Relaxed surfaces of Cu2WO4 (P-1)

Miller indices refer to the conventional cell with roughly a = 5.9 Å, b = 7.7 Å, c = 8.1 Å, alpha = 110.4°, beta = 95.5°, gamma = 93.6°. A slab's termination, or an adsorbate's site, needn't be the most stable one. Unless it was free, the lattice is the bulk crystal's, which may come from another functional.

A (010) slab with CO added as an adsorbate (1 C, 8 Cu, 17 O and 4 W atoms), relaxed in r2SCAN+rVV10+U with the first 8 atoms held:
30
Lattice="5.8586 0 0 0.7778 8.0915 0 0 0 22.7816" pbc="T T F"
O 2.859 4.128 6.156
O 0.629 2.545 6.786
Cu 4.851 2.305 7.518
W 1.858 3.651 7.453
O 0.661 5.112 7.663
O 3.088 2.119 8.007
Cu 1.26 6.776 8.089
Cu 4.839 4.855 8.409
O 1.135 0.252 8.651
O 3.069 4.659 8.935
W 2.423 1.105 9.522
O 1.301 2.948 9.574
O 4.495 7.986 9.574
Cu 5.378 2.741 10.129
Cu 5.724 6.75 10.134
O 3.597 2.531 10.69
W 2.467 4.382 10.748
O 1.114 5.548 10.739
O 1.756 0.837 11.295
O 3.75 5.32 11.532
Cu 5.849 0.584 11.805
O 1.851 3.365 12.27
O 4.151 0.211 12.472
Cu 5.029 6.253 12.608
W 3.073 1.715 12.741
Cu 5.942 3.14 12.753
O 4.303 2.808 13.449
C 6.201 5.812 13.895
O 2.026 1.271 14.018
O 1.139 5.63 14.683

A (010) slab with CO added as an adsorbate (1 C, 8 Cu, 17 O and 4 W atoms), relaxed in r2SCAN+rVV10+U with the first 8 atoms held:
30
Lattice="5.8586 0 0 0.7778 8.0915 0 0 0 22.7816" pbc="T T F"
O 2.859 4.128 6.156
O 0.629 2.545 6.786
Cu 4.851 2.305 7.518
W 1.858 3.651 7.453
O 0.661 5.112 7.663
O 3.088 2.119 8.007
Cu 1.26 6.776 8.089
Cu 4.839 4.855 8.409
O 1.134 0.242 8.691
O 3.067 4.66 8.924
W 2.414 1.125 9.542
O 1.3 2.95 9.579
O 4.499 8.022 9.592
Cu 5.374 2.749 10.091
Cu 5.727 6.78 10.109
O 3.608 2.564 10.688
W 2.468 4.406 10.748
O 1.106 5.558 10.698
O 1.795 0.88 11.347
O 3.735 5.384 11.5
Cu 5.896 0.583 11.859
O 1.858 3.424 12.286
O 4.208 0.241 12.557
Cu 5.061 6.339 12.552
W 3.142 1.798 12.743
Cu 5.934 3.993 13.01
O 4.43 2.89 13.322
C 6.378 5.715 13.729
O 2.168 1.422 14.092
O 1.267 6.003 14.557

A (010) slab with CO added as an adsorbate (1 C, 8 Cu, 17 O and 4 W atoms), relaxed in r2SCAN+rVV10+U with the first 8 atoms held:
30
Lattice="5.8586 0 0 0.7778 8.0915 0 0 0 22.7816" pbc="T T F"
O 2.859 4.128 6.156
O 0.629 2.545 6.786
Cu 4.851 2.305 7.518
W 1.858 3.651 7.453
O 0.661 5.112 7.663
O 3.088 2.119 8.007
Cu 1.26 6.776 8.089
Cu 4.839 4.855 8.409
O 1.149 0.24 8.662
O 3.064 4.671 8.934
W 2.425 1.114 9.531
O 1.306 2.943 9.574
O 4.524 8.021 9.595
Cu 5.379 2.753 10.123
Cu 5.726 6.754 10.139
O 3.597 2.553 10.684
W 2.476 4.392 10.748
O 1.086 5.517 10.73
O 1.765 0.847 11.309
O 3.737 5.353 11.536
Cu 5.85 0.603 11.797
O 1.85 3.373 12.274
O 4.153 0.24 12.471
Cu 5.009 6.313 12.622
Cu 5.936 3.149 12.743
W 3.061 1.736 12.758
O 4.298 2.832 13.449
C 6.118 5.779 13.931
O 2.045 1.275 14.052
O 1.015 5.562 14.749

A (010) slab (8 Cu, 16 O and 4 W atoms), relaxed in r2SCAN+rVV10+U with the first 8 atoms held:
28
Lattice="5.8586 0 0 0.7778 8.0915 0 0 0 22.7816" pbc="T T F"
O 2.859 4.128 6.156
O 0.629 2.545 6.786
Cu 4.851 2.305 7.518
W 1.858 3.651 7.453
O 0.661 5.112 7.663
O 3.088 2.119 8.007
Cu 1.26 6.776 8.089
Cu 4.839 4.855 8.409
O 1.166 0.225 8.693
O 3.065 4.668 8.932
W 2.433 1.123 9.55
O 1.294 2.932 9.578
O 4.562 8.061 9.584
Cu 5.368 2.747 10.14
Cu 5.756 6.792 10.14
O 3.583 2.562 10.702
W 2.444 4.37 10.73
O 1.092 5.523 10.696
O 1.813 0.825 11.348
O 3.71 5.269 11.587
Cu 5.899 0.639 11.871
Cu 4.394 6.81 12.191
O 1.789 3.374 12.273
O 4.217 0.382 12.617
W 3.019 1.842 12.827
Cu 5.884 3.189 12.762
O 4.246 2.949 13.494
O 2.018 1.364 14.124

A (010) slab with H2O added as an adsorbate (8 Cu, 2 H, 17 O and 4 W atoms), relaxed in r2SCAN+rVV10+U with the first 8 atoms held:
31
Lattice="5.8586 0 0 0.7778 8.0915 0 0 0 22.7816" pbc="T T F"
O 2.859 4.128 6.156
O 0.629 2.545 6.786
Cu 4.851 2.305 7.518
W 1.858 3.651 7.453
O 0.661 5.112 7.663
O 3.088 2.119 8.007
Cu 1.26 6.776 8.089
Cu 4.839 4.855 8.409
O 1.138 0.246 8.66
O 3.072 4.663 8.906
W 2.388 1.135 9.538
O 1.313 2.962 9.59
O 4.501 8.06 9.615
Cu 5.38 2.759 10.114
Cu 5.697 6.784 10.132
W 2.49 4.467 10.737
O 1.104 5.584 10.702
O 3.617 2.566 10.761
O 1.713 0.912 11.315
O 3.784 5.421 11.437
Cu 5.798 0.586 11.783
O 1.953 3.527 12.312
O 4.07 0.391 12.512
Cu 5.009 6.634 12.552
W 3.013 1.906 12.732
H 0.669 4.69 13.137
O 4.313 2.783 13.648
H 5.087 4.392 13.602
O 5.751 5.112 13.553
Cu 5.979 2.056 13.909
O 1.835 1.461 13.989

A (010) slab (8 Cu, 16 O and 4 W atoms), relaxed in r2SCAN+rVV10+U with the first 8 atoms held:
28
Lattice="5.8586 0 0 0.7778 8.0915 0 0 0 22.7816" pbc="T T F"
O 2.859 4.128 6.156
O 0.629 2.545 6.786
Cu 4.851 2.305 7.518
W 1.858 3.651 7.453
O 0.661 5.112 7.663
O 3.088 2.119 8.007
Cu 1.26 6.776 8.089
Cu 4.839 4.855 8.409
O 1.149 0.237 8.673
O 3.07 4.653 8.924
W 2.403 1.127 9.547
O 1.304 2.947 9.594
O 4.535 8.07 9.571
Cu 5.373 2.736 10.122
Cu 5.739 6.818 10.115
W 2.42 4.416 10.735
O 1.08 5.572 10.691
O 3.616 2.545 10.759
O 1.772 0.841 11.332
O 3.722 5.317 11.532
Cu 5.858 0.611 11.846
Cu 4.352 6.867 12.142
O 1.88 3.444 12.259
O 4.15 0.425 12.6
W 3.048 1.962 12.772
O 4.329 2.855 13.614
Cu 6.048 2.288 13.851
O 1.867 1.556 14.038
